Relaxed structures from a DFT study of these cases:
- Sn on Ga's site with added H near the interface of amorphous Al2O3 on amorphous InGaZnO4
- Sn on Ga's site near the interface of amorphous Al2O3 on amorphous InGaZnO4

They can include metastable forms and reference structures, such as a clean host or a free molecule. Learned potentials proposed many of the starting structures, and made any amorphous part.

A periodic cell (Al52Ga19HIn20O158SnZn20, charge +2), relaxed in r2SCAN:
271
Lattice="11 0 0 0 11 0 0 0 25.6374" pbc="T T T"
O 7.575 9.491 0.237
O 0.284 9.935 0.243
Ga 8.315 3.775 0.294
In 2.599 3.985 0.488
O 5.704 7.195 0.623
Zn 6.95 0.263 0.697
Zn 3.548 0.576 0.695
In 9.421 9.116 1.045
Ga 5.714 5.322 1.057
O 8.984 5.363 1.056
In 10.965 6.171 1.147
In 3.603 7.549 1.086
O 1.418 7.744 1.136
O 5.862 3.268 1.152
O 3.86 5.412 1.345
O 9.125 2.705 1.588
Zn 0.032 2.937 1.633
O 0.434 1.005 1.737
O 3.107 2.238 1.663
O 3.338 9.873 1.653
Zn 1.462 9.667 1.838
O 0.954 4.534 2.179
O 5.824 0.336 2.378
O 8.792 10.65 2.445
O 9.653 7.581 2.539
Ga 5.785 2.177 2.556
O 6.434 5.627 2.844
Zn 8.469 5.856 2.901
Ga 10.362 0.367 3.063
O 4.346 7.767 3.096
Ga 2.857 2.1 3.462
Zn 8.873 2.965 3.476
O 0.392 9.789 3.489
In 4.275 9.964 3.53
O 1.063 6.793 3.731
O 7.173 2.195 3.769
O 4.61 2.794 3.88
Zn 5.004 4.808 3.936
Ga 1.369 4.952 3.964
Ga 10.726 8.042 3.979
In 7.379 0.003 4.091
O 9.389 4.633 4.24
Zn 2.886 7.21 4.24
O 2.948 0.485 4.31
In 6.089 7.417 4.281
O 1.639 3.097 4.352
O 10.113 1.543 4.461
O 6.021 9.485 4.535
O 3.239 5.288 4.588
O 7.973 7.028 5.021
Zn 1.577 10.239 5.013
O 2.97 8.915 5.117
Ga 5.767 2.57 5.445
O 6.222 4.365 5.513
O 8.739 10.147 5.484
Zn 0.142 3.069 5.636
O 10.709 8.268 5.788
O 6.653 1.057 5.881
O 0.891 5.009 5.907
In 8.305 5.105 5.929
O 5.144 6.901 6.141
In 9.779 0.641 6.432
In 2.839 4.223 6.426
O 4.191 2.518 6.578
In 8.702 8.353 6.628
Zn 0.331 6.64 6.707
O 0.841 10.856 6.721
Zn 2.765 1.056 6.899
In 3.945 8.373 6.888
O 9.763 2.724 7.02
O 1.54 2.663 7.144
O 4.235 10.513 7.214
O 9.442 6.399 7.323
Zn 5.754 5.517 7.383
In 6.396 10.936 7.533
O 1.807 7.755 7.572
O 7.465 4.561 7.812
O 7.044 8.974 7.842
Ga 0.805 9.33 7.806
O 8.46 0.525 8.097
O 4.098 4.664 8.137
Ga 4.414 2.718 8.52
In 8.084 2.651 8.457
O 6.075 1.863 8.61
O 10.128 9.078 8.582
In 0.267 3.106 8.741
O 3.205 1.263 8.973
Zn 8.66 5.69 8.976
O 4.271 8.424 8.979
Ga 3.819 10.333 9.054
O 1.966 9.826 9.275
O 6.074 6.249 9.468
Zn 2.336 7.722 9.547
O 9.515 3.983 9.576
O 10.847 1.29 9.72
In 6.39 8.4 9.733
Zn 1.555 0.585 9.971
In 9.305 10.925 9.953
O 1.666 3.861 10.094
Ga 4.594 5.279 10.097
Ga 10.156 8 10.199
O 5.284 10.569 10.154
O 4.514 3.392 10.325
O 0.601 6.912 10.287
O 8.509 7.142 10.285
O 8.056 1.726 10.505
Zn 6.162 1.325 10.59
O 3.226 6.455 10.717
O 7.734 9.907 10.908
Ga 2.921 2.947 11.194
O 10.445 9.542 11.223
In 9.165 3.106 11.501
In 1.369 5.41 11.536
Zn 7.175 6.054 11.481
O 2.304 1.236 11.684
O 5.279 5.643 11.934
O 3.51 9.141 11.897
Zn 4.156 10.895 11.927
Ga 4.412 7.358 12.013
O 6.3 7.977 12.059
O 5.115 1.465 12.257
O 10.97 3.091 12.367
O 8.158 4.68 12.378
O 2.749 4.125 12.585
Sn 7.5 9.431 12.775
Ga 0.881 1.377 12.918
Ga 10.764 9.748 13.023
O 10.153 0.568 13.125
O 0.39 5.453 13.431
O 0.716 8.136 13.434
Ga 2.461 8.829 13.375
Zn 4.273 4.821 13.46
O 7.748 2.209 13.642
O 3.456 7.145 13.55
O 1.45 10.557 13.736
Ga 5.9 2.053 13.764
Al 7.757 4.091 13.996
O 9.155 9.224 13.961
O 6.294 10.293 14
Al 0.108 3.834 14.069
O 5.874 3.88 14.146
O 1.058 2.368 14.394
H 5.929 7.793 14.528
Al 0.539 6.768 14.556
O 9.438 3.643 14.825
In 9.242 1.34 14.889
O 7.478 5.561 15.01
O 3.046 9.084 15.137
O 5.376 1.397 15.437
Al 3.599 7.336 15.413
O 5.594 7.472 15.371
O 4.104 5.54 15.452
O 10.091 7.039 15.507
O 1.909 6.586 15.606
Al 1.848 10.308 15.596
Al 9.674 8.782 15.683
Al 6.22 10.851 15.675
Al 5.833 5.44 15.808
O 3.074 3.273 15.891
O 0.652 4.186 15.998
Al 1.429 2.405 16.13
Al 2.443 4.924 16.116
O 7.926 0.171 16.157
Al 8.529 6.404 16.173
O 0.218 9.61 16.196
O 2.2 0.846 16.278
O 8.127 8.206 16.296
O 10.562 1.831 16.521
Al 4.586 2.641 16.499
Al 9.888 3.545 16.701
O 5.489 9.669 16.756
O 5.761 3.959 16.88
Al 6.487 8.148 16.953
O 8.104 2.655 17.184
O 8.922 5.013 17.203
O 6.733 6.305 17.321
O 3.886 7.56 17.309
O 2.606 10 17.631
Al 7.32 4.135 17.684
Al 7.919 1.012 17.772
Al 4.117 9.229 17.82
O 2.47 5.136 17.871
O 4.24 1.757 17.952
Al 0.819 9.491 18.008
O 1.542 2.501 18.056
Al 2.568 0.897 18.162
Al 2.668 6.797 18.381
O 10.328 3.446 18.525
O 1.282 7.851 18.45
O 6.475 0.429 18.598
Al 10.874 1.718 18.66
Al 1.165 4.215 18.728
O 6.741 8.413 18.702
O 10.166 9.033 18.674
O 0.84 0.131 18.787
O 9.317 0.748 18.781
O 0.123 5.658 18.965
Al 7.197 6.698 19.139
Al 9.462 4.963 19.274
O 8.931 6.739 19.301
Al 10.671 7.368 19.299
O 7.491 4.621 19.361
Al 5.076 1.388 19.495
O 4.53 9.255 19.592
Al 9.461 10.252 19.714
Al 6.363 9.875 19.792
O 3.273 0.737 19.912
O 3.408 6.69 19.979
O 5.912 6.289 20.287
O 0.471 1.864 20.433
O 5.954 2.709 20.443
O 1.907 4.165 20.386
O 7.962 10.128 20.524
Al 0.99 0.141 20.711
Al 4.84 7.682 20.732
Al 6.13 4.538 20.791
O 2.005 9.656 20.831
O 5.551 0.252 20.863
O 9.764 4.647 20.994
O 0.085 7.408 21.025
Al 3.716 10.308 20.989
Al 2.945 5.418 21.107
O 10.428 10.383 21.122
O 6.214 8.68 21.425
Al 1.305 2.92 21.514
O 4.386 4.521 21.645
Al 6.591 1.583 21.819
Al 1.625 8.124 21.789
Al 0.06 5.726 21.854
O 3.635 8.29 21.982
O 1.837 6.261 22.19
Al 7.57 9.557 22.151
O 8.245 2.305 22.259
O 7.168 4.827 22.291
Al 8.833 4.144 22.412
O 1.026 0.444 22.527
O 2.713 2.412 22.517
O 0.482 3.956 22.65
O 3.867 10.885 22.776
Al 4.153 3.326 22.928
Al 10.607 10.238 22.892
O 6.971 0.06 22.998
O 9.058 9.062 23.004
O 5.606 2.337 23.13
O 9.802 5.907 23.135
Al 2.485 0.819 23.319
O 0.76 8.842 23.284
O 5.02 6.45 23.535
Al 4.16 7.931 23.62
Al 6.572 5.768 23.684
Al 9.296 7.448 23.776
Al 5.346 10.835 23.764
Al 8.712 1.71 23.883
O 10.015 0.534 24.195
O 9.322 3.522 24.195
O 7.583 7.167 24.177
O 5.385 9.124 24.24
Al 0.107 3.956 24.334
O 4.084 3.487 24.687
O 2.855 8.082 24.768
O 2.157 0.537 24.983
Al 5.73 2.646 25.02
Al 1.065 8.413 25.02
O 6.712 4.621 25.071
O 7.51 1.949 25.189
O 1.015 5.172 25.207
O 10.28 7.68 25.243
Al 6.581 8.232 25.193
O 5.202 0.813 25.257
O 0.607 2.6 25.344
Al 0.454 0.771 25.508

A periodic cell (Al52Ga19HIn20O158SnZn20, charge +3, net moment 1 μB), relaxed in r2SCAN:
271
Lattice="11 0 0 0 11 0 0 0 25.6374" pbc="T T T"
Ga 8.259 3.734 0.077
O 7.565 9.473 0.187
O 0.28 9.918 0.198
In 2.585 3.966 0.475
O 5.707 7.191 0.628
Zn 3.507 0.581 0.693
Zn 6.847 0.154 0.764
Ga 5.674 5.302 1.044
In 9.413 9.124 0.995
O 5.783 3.234 1.136
O 8.99 5.227 1.117
In 3.598 7.553 1.051
O 1.424 7.751 1.12
In 0.016 6.165 1.196
O 3.828 5.412 1.296
Zn 0.089 2.899 1.602
O 9.13 3.031 1.595
O 3.312 9.883 1.642
O 0.247 0.983 1.671
O 2.993 2.216 1.683
Zn 1.442 9.678 1.809
O 0.941 4.491 2.193
O 5.739 0.323 2.396
O 8.715 10.65 2.388
O 9.621 7.544 2.458
Ga 5.774 2.168 2.562
O 6.373 5.571 2.821
Zn 8.403 5.876 2.958
Ga 10.29 0.307 3.076
O 4.254 7.751 3.064
O 0.358 9.768 3.45
Ga 2.812 2.057 3.495
Zn 8.883 2.936 3.548
In 4.171 9.942 3.559
O 7.201 2.132 3.716
O 0.998 6.728 3.651
O 4.581 2.725 3.892
Zn 4.96 4.744 3.938
Ga 10.699 8.011 3.895
Ga 1.317 4.904 3.99
In 7.288 10.97 4.074
O 9.39 4.63 4.229
Zn 2.815 7.149 4.197
In 5.964 7.369 4.233
O 2.826 0.432 4.329
O 10.098 1.524 4.442
O 1.601 3.065 4.396
O 5.95 9.431 4.498
O 3.195 5.243 4.571
O 7.889 6.946 4.846
O 2.849 8.846 5.09
Zn 1.452 10.167 5.105
O 8.733 10.161 5.367
Ga 5.684 2.523 5.504
O 6.186 4.308 5.49
Zn 0.141 3.037 5.696
O 10.617 8.245 5.681
O 6.547 0.982 5.87
O 0.874 5.027 5.944
In 8.264 5.069 5.891
O 5.045 6.884 6.106
In 9.707 0.627 6.432
In 8.574 8.316 6.379
In 2.807 4.207 6.452
O 4.144 2.504 6.612
Zn 0.279 6.697 6.689
O 0.72 10.806 6.808
In 3.824 8.359 6.867
Zn 2.771 1.03 6.954
O 9.723 2.713 7
O 1.522 2.623 7.189
O 9.362 6.465 7.225
O 4.084 10.474 7.204
Zn 5.684 5.518 7.365
In 6.333 10.919 7.602
O 1.639 7.842 7.655
O 7.046 8.913 7.681
O 7.442 4.586 7.759
O 8.415 0.522 8.096
O 4.042 4.637 8.143
Ga 0.766 9.449 8.087
In 8.057 2.704 8.413
O 6.077 1.901 8.606
Ga 4.425 2.727 8.589
In 0.294 3.127 8.791
Zn 8.641 5.722 8.878
O 4.163 8.36 8.945
O 3.28 1.233 9.036
O 10.185 9.281 9.053
Ga 3.835 10.292 9.103
O 5.975 6.226 9.309
O 9.6 4.119 9.519
In 6.339 8.29 9.543
O 1.993 9.86 9.48
Zn 2.293 7.671 9.576
O 5.601 10.412 9.695
O 10.889 1.296 9.776
In 9.246 0.074 10
Zn 1.649 0.683 10.062
O 1.694 3.915 10.13
Ga 4.572 5.311 10.104
O 8.386 7.141 10.17
O 8.094 1.994 10.407
O 4.53 3.449 10.377
O 0.564 6.964 10.421
Ga 10.046 7.933 10.381
Zn 6.332 1.127 10.587
O 3.228 6.482 10.781
O 7.674 10.594 11.244
Ga 2.957 3.018 11.256
In 9.225 3.282 11.46
In 1.365 5.424 11.615
Zn 7.266 6.172 11.587
O 2.304 1.369 11.735
O 5.373 5.745 11.899
O 9.737 9.015 11.874
O 3.769 9.225 11.932
Ga 4.506 7.413 12.007
O 6.504 8.102 11.958
O 5.265 1.341 12.224
O 10.994 3.233 12.397
O 8.274 4.816 12.446
Zn 4.962 10.531 12.526
O 2.803 4.201 12.648
Sn 7.886 9.413 12.768
Ga 0.901 1.482 12.888
O 10.254 0.581 12.979
Ga 10.836 9.766 13.263
O 0.866 8.183 13.447
Ga 2.59 8.925 13.37
Zn 4.354 4.908 13.459
O 0.422 5.527 13.516
O 7.862 2.256 13.629
O 3.566 7.219 13.559
Ga 6.01 2.118 13.677
O 1.531 10.593 13.786
O 5.956 3.918 14.046
Al 7.834 4.14 14.024
O 6.396 10.136 13.962
Al 0.119 3.907 14.137
O 0.985 2.376 14.428
O 9.291 9.574 14.367
Al 0.625 6.857 14.606
H 6.017 7.939 14.595
In 9.334 1.299 14.84
O 9.464 3.698 14.887
O 7.529 5.609 15.045
O 3.202 9.163 15.135
O 5.415 1.394 15.323
O 4.179 5.589 15.45
Al 3.689 7.393 15.418
O 5.677 7.525 15.397
O 2.002 6.652 15.639
O 10.187 7.132 15.575
Al 1.973 10.35 15.631
Al 6.276 10.855 15.617
O 3.119 3.31 15.85
Al 5.891 5.524 15.855
O 0.71 4.222 16.027
Al 9.774 8.861 15.963
Al 1.467 2.448 16.133
Al 2.511 4.964 16.11
O 7.931 0.254 16.156
Al 8.634 6.433 16.172
O 2.274 0.906 16.283
O 0.386 9.639 16.261
Al 4.638 2.646 16.422
O 8.194 8.192 16.409
O 10.581 1.838 16.539
Al 9.873 3.538 16.735
O 5.814 3.966 16.811
O 5.575 9.713 16.766
Al 6.536 8.164 16.997
O 8.953 5.053 17.238
O 8.135 2.707 17.25
O 3.963 7.61 17.323
O 6.709 6.309 17.381
O 2.699 10.056 17.635
Al 7.326 4.192 17.693
Al 7.94 1.051 17.776
Al 4.204 9.278 17.831
O 4.313 1.789 17.902
O 2.534 5.166 17.869
Al 0.938 9.524 18.032
O 1.587 2.527 18.059
Al 2.638 0.95 18.15
Al 2.742 6.827 18.377
O 10.366 3.459 18.535
O 1.36 7.884 18.487
O 6.517 0.453 18.636
Al 10.909 1.727 18.648
O 10.2 9.04 18.565
Al 1.2 4.248 18.693
O 6.763 8.433 18.747
O 0.898 0.153 18.799
O 9.352 0.741 18.764
O 0.148 5.682 18.921
Al 7.233 6.714 19.171
Al 9.494 4.986 19.269
O 8.969 6.769 19.326
Al 10.718 7.382 19.27
O 7.499 4.667 19.376
Al 5.115 1.415 19.464
O 4.576 9.304 19.615
Al 9.489 10.232 19.666
Al 6.402 9.912 19.814
O 3.37 0.772 19.883
O 3.468 6.707 19.979
O 5.958 6.337 20.346
O 0.484 1.868 20.441
O 5.95 2.767 20.407
O 1.924 4.197 20.366
O 8.01 10.121 20.528
Al 0.983 0.151 20.716
Al 4.87 7.72 20.743
Al 6.143 4.58 20.787
O 2.037 9.695 20.821
O 5.627 0.307 20.907
O 9.788 4.638 20.987
O 0.134 7.424 20.988
Al 3.734 10.342 20.98
Al 2.973 5.437 21.097
O 10.454 10.331 21.083
Al 1.314 2.956 21.489
O 6.221 8.739 21.469
Al 6.573 1.668 21.745
O 4.402 4.53 21.657
Al 0.091 5.743 21.84
Al 1.658 8.133 21.765
O 3.644 8.314 21.971
Al 7.618 9.554 22.148
O 8.228 2.273 22.232
O 1.871 6.28 22.179
O 7.182 4.799 22.29
Al 8.845 4.09 22.389
O 1.009 0.415 22.538
O 2.71 2.392 22.477
O 0.523 3.984 22.644
O 3.879 10.902 22.767
Al 4.142 3.306 22.904
Al 10.622 10.191 22.862
O 9.081 9.037 22.994
O 7.103 0.087 23.091
O 5.593 2.292 23.122
O 9.861 5.954 23.105
Al 2.474 0.816 23.309
O 0.769 8.81 23.267
O 5.045 6.485 23.535
Al 4.164 7.954 23.604
Al 6.579 5.763 23.657
Al 5.367 10.857 23.741
Al 8.46 1.355 23.765
Al 9.317 7.437 23.771
O 9.947 0.455 24.148
O 9.303 3.632 24.145
O 7.607 7.134 24.186
O 5.399 9.143 24.216
Al 0.077 3.971 24.311
O 4.055 3.443 24.666
O 2.86 8.091 24.751
O 2.128 0.555 24.974
Al 5.68 2.605 25.028
Al 1.065 8.392 25.001
O 6.666 4.622 25.06
O 7.506 1.948 25.181
O 1 5.152 25.233
Al 6.569 8.204 25.161
O 5.196 0.788 25.262
O 0.533 2.58 25.299
O 10.274 7.643 25.26
Al 0.39 0.755 25.441

A periodic cell (Al52Ga19HIn20O158SnZn20, charge +3, net moment 1 μB), relaxed in r2SCAN:
271
Lattice="11 0 0 0 11 0 0 0 25.6374" pbc="T T T"
Ga 8.318 3.69 0.066
O 7.608 9.421 0.168
O 0.281 9.876 0.242
In 2.626 3.956 0.525
Zn 3.504 0.533 0.708
O 5.785 7.15 0.692
Zn 6.786 10.975 0.88
In 9.436 9.062 1.035
O 9.044 5.173 1.129
Ga 5.726 5.259 1.093
In 3.642 7.517 1.083
O 1.442 7.706 1.134
O 5.802 3.174 1.165
In 0.047 6.116 1.181
O 3.877 5.387 1.335
Zn 0.084 2.858 1.594
O 9.123 2.975 1.613
O 3.34 9.804 1.62
O 0.227 0.945 1.691
O 2.993 2.171 1.666
Zn 1.468 9.617 1.843
O 0.976 4.435 2.165
O 5.711 0.267 2.44
O 9.643 7.476 2.462
O 8.706 10.564 2.464
Ga 5.801 2.107 2.589
O 6.418 5.505 2.868
Zn 8.437 5.811 2.976
Ga 10.293 0.261 3.114
O 4.322 7.69 3.092
O 0.344 9.698 3.443
Ga 2.839 2.006 3.482
Zn 8.886 2.847 3.577
O 1.019 6.659 3.641
In 4.217 9.876 3.552
O 7.197 2.042 3.779
O 4.598 2.671 3.899
Ga 10.709 7.928 3.921
Zn 4.974 4.707 3.978
Ga 1.304 4.827 3.983
O 2.844 0.357 4.25
O 9.386 4.551 4.229
Zn 2.847 7.081 4.197
In 7.362 10.915 4.228
In 6.053 7.34 4.283
O 1.591 2.977 4.361
O 10.064 1.439 4.502
O 5.985 9.403 4.525
O 3.183 5.167 4.566
O 7.971 6.929 4.914
Zn 1.486 10.119 5.038
O 2.886 8.797 5.059
Ga 5.702 2.441 5.523
O 6.178 4.235 5.52
O 8.777 10.096 5.551
Zn 0.121 2.865 5.672
O 10.696 8.155 5.702
O 0.828 4.889 5.899
In 8.277 5.026 5.898
O 6.638 0.967 6.01
O 5.066 6.784 6.088
In 2.761 4.104 6.413
O 4.105 2.389 6.56
In 8.723 8.258 6.607
In 9.73 0.486 6.695
Zn 0.316 6.558 6.68
In 3.88 8.29 6.834
O 0.807 10.745 6.759
Zn 2.716 0.899 6.958
O 9.744 2.564 7.079
O 1.501 2.528 7.178
O 9.423 6.306 7.245
O 4.109 10.4 7.218
Zn 5.674 5.372 7.338
O 1.762 7.668 7.543
O 6.993 8.839 7.666
In 6.359 10.879 7.739
O 7.469 4.481 7.755
Ga 0.794 9.246 7.879
O 3.989 4.53 8.114
O 8.395 0.433 8.395
Ga 4.312 2.643 8.497
In 8.068 2.616 8.467
O 10.105 8.9 8.499
O 6.02 1.927 8.629
In 0.271 3.009 8.798
Zn 8.629 5.64 8.898
O 4.144 8.266 8.928
O 3.214 1.145 9.024
Ga 3.785 10.188 9.101
O 5.958 6.065 9.271
O 1.908 9.739 9.358
O 9.58 4.032 9.534
Zn 2.245 7.575 9.508
In 6.277 8.144 9.465
O 5.553 10.358 9.727
O 10.772 1.191 9.765
Zn 1.53 0.527 10.011
O 1.697 3.869 10.056
Ga 4.534 5.236 10.095
Ga 10.032 7.958 10.138
O 8.364 7.104 10.155
O 0.499 6.899 10.313
O 4.515 3.345 10.357
In 9.057 0.198 10.518
Zn 6.005 1.857 10.633
O 7.936 2.074 10.573
O 3.167 6.397 10.727
Ga 2.9 2.962 11.217
O 9.883 9.336 11.417
In 9.189 3.374 11.503
In 1.305 5.375 11.541
O 2.208 1.333 11.635
Zn 7.162 6.162 11.556
O 6.228 8.108 11.675
Zn 5.366 10.406 11.742
O 3.736 9.282 11.783
O 7.451 10.59 11.787
O 5.283 5.681 11.88
Ga 4.404 7.406 11.925
O 5.154 1.284 12.237
O 0.009 3.341 12.347
O 8.177 4.847 12.479
O 2.749 4.136 12.615
O 10.192 0.685 12.703
Ga 0.854 1.543 12.807
Sn 7.805 9.046 12.924
Ga 10.815 9.853 13.02
O 0.867 8.294 13.277
Ga 2.634 9.075 13.262
Zn 4.309 4.85 13.442
O 0.421 5.579 13.452
O 3.507 7.323 13.5
Ga 5.976 2.025 13.652
O 7.836 2.242 13.673
O 1.44 10.695 13.718
O 5.883 3.825 13.989
Al 7.722 4.127 14.047
Al 0.059 3.974 14.113
O 6.319 9.783 14.29
O 9.399 9.789 14.313
O 0.726 2.304 14.432
Al 0.659 6.973 14.444
H 5.923 8.909 14.636
In 9.37 1.28 14.768
O 9.404 3.786 14.861
O 7.439 5.605 15.067
O 3.136 9.251 15.086
O 5.397 1.403 15.338
Al 3.692 7.471 15.35
O 4.093 5.616 15.375
O 10.172 7.224 15.363
O 5.613 7.572 15.473
Al 1.881 10.417 15.508
O 1.956 6.732 15.571
Al 6.246 10.906 15.749
O 3.044 3.35 15.811
Al 9.777 8.926 15.843
O 0.668 4.26 15.922
Al 5.792 5.742 15.868
Al 2.421 5.031 16.043
Al 8.672 6.481 16.002
Al 1.402 2.486 16.102
O 7.921 0.353 16.178
O 0.362 9.688 16.242
O 2.196 0.928 16.262
Al 4.622 2.751 16.348
O 8.212 8.219 16.349
O 10.518 1.921 16.604
Al 9.831 3.645 16.698
O 5.752 4.092 16.772
O 5.55 9.762 16.879
Al 6.53 8.184 16.953
O 9.013 5.219 17.201
O 8.119 2.886 17.271
O 3.838 7.655 17.314
O 6.695 6.329 17.449
Al 7.288 4.411 17.614
O 2.667 10.102 17.714
Al 7.949 1.212 17.761
O 4.301 1.866 17.829
O 2.299 5.238 17.831
Al 4.152 9.288 17.845
O 1.57 2.562 18.042
Al 0.891 9.562 17.986
Al 2.633 0.994 18.094
Al 2.646 6.872 18.334
O 1.197 7.847 18.386
O 10.43 3.646 18.515
O 6.535 0.565 18.626
Al 10.902 1.799 18.6
O 10.131 9.12 18.564
O 6.802 8.479 18.732
O 0.842 0.178 18.796
O 9.32 0.888 18.812
Al 1.202 4.234 18.813
Al 7.229 6.771 19.183
Al 10.641 7.488 19.299
Al 5.12 1.524 19.383
O 7.49 4.727 19.362
Al 9.415 4.967 19.41
O 8.979 6.777 19.42
O 4.583 9.353 19.627
O 0.182 5.724 19.671
Al 9.478 10.346 19.652
O 3.377 0.905 19.834
Al 6.415 9.963 19.764
O 3.467 6.73 19.89
O 0.501 1.912 20.406
O 5.919 2.827 20.419
O 2.074 4.099 20.377
O 5.958 6.386 20.373
O 8.006 10.185 20.535
Al 1.015 0.19 20.678
Al 4.844 7.765 20.717
Al 6.112 4.633 20.794
O 5.595 0.36 20.868
O 0.164 8.022 20.933
O 2.175 9.817 20.886
Al 3.832 10.541 20.928
O 9.642 4.335 21.045
Al 2.96 5.495 21.044
O 10.498 10.327 21.059
Al 1.424 2.873 21.506
O 6.194 8.776 21.459
Al 0.057 5.474 21.649
Al 6.494 1.693 21.744
O 4.371 4.613 21.706
Al 1.76 8.268 21.825
O 1.666 6.381 21.895
O 3.632 8.118 22.032
Al 7.617 9.529 22.126
O 8.174 2.12 22.292
O 7.134 4.727 22.311
Al 8.7 3.861 22.406
O 1 0.51 22.511
O 2.797 2.35 22.512
O 0.63 3.966 22.609
O 9.969 6.162 22.8
O 3.912 10.862 22.778
Al 10.646 10.217 22.863
Al 4.163 3.356 22.951
O 9.105 9.063 22.956
O 5.599 2.32 23.144
O 7.049 10.975 23.14
Al 2.49 0.775 23.324
O 0.853 8.914 23.31
Al 6.636 5.705 23.709
O 5.091 6.397 23.681
Al 9.376 7.452 23.7
Al 4.187 7.841 23.659
Al 8.364 1.139 23.801
Al 5.354 10.746 23.805
O 9.332 3.811 24.104
O 9.933 0.391 24.155
O 7.672 7.096 24.159
Al 0.124 3.928 24.276
O 5.389 9.048 24.274
O 4.081 3.432 24.712
O 2.86 7.99 24.767
O 2.118 0.502 24.979
Al 1.079 8.367 25.026
Al 5.706 2.561 25.06
O 6.718 4.585 25.113
O 7.538 1.943 25.155
O 1.047 5.094 25.211
O 10.31 7.603 25.22
Al 6.615 8.122 25.17
O 5.221 0.732 25.287
O 0.456 2.516 25.27
Al 0.378 0.706 25.47
